Relaxed crystal structures

Tb2GeSi (Amm2), relaxed in r2SCAN:
{"group": "Amm2", "cell": {"a": 3.897, "b": 4.303, "c": 10.649}, "sites": [["Tb", "2a", 0, 0, 0], ["Tb", "2b", 0.5, 0, 0.2789], ["Ge", "2a", 0, 0, 0.7184], ["Si", "2b", 0.5, 0, 0.5584]]}

Tb2GeSi (Amm2), relaxed in PBEsol:
{"group": "Amm2", "cell": {"a": 3.859, "b": 4.262, "c": 10.553}, "sites": [["Tb", "2a", 0, 0, 0], ["Tb", "2b", 0.5, 0, 0.2792], ["Ge", "2a", 0, 0, 0.7186], ["Si", "2b", 0.5, 0, 0.5585]]}

Th2GeSi (Pmc21), relaxed in r2SCAN:
{"group": "Pmc2_1", "cell": {"a": 4.264, "b": 5.95, "c": 7.93}, "sites": [["Th", "2a", 0, 0.1186, 0], ["Th", "2b", 0.5, 0.3773, 0.3627], ["Ge", "2a", 0, 0.3914, 0.6404], ["Si", "2b", 0.5, 0.1054, 0.725]]}

Hf2GeSi (Amm2), relaxed in r2SCAN:
{"group": "Amm2", "cell": {"a": 3.773, "b": 3.728, "c": 9.904}, "sites": [["Hf", "2a", 0, 0, 0], ["Hf", "2b", 0.5, 0, 0.2906], ["Ge", "2a", 0, 0, 0.7268], ["Si", "2b", 0.5, 0, 0.5596]]}
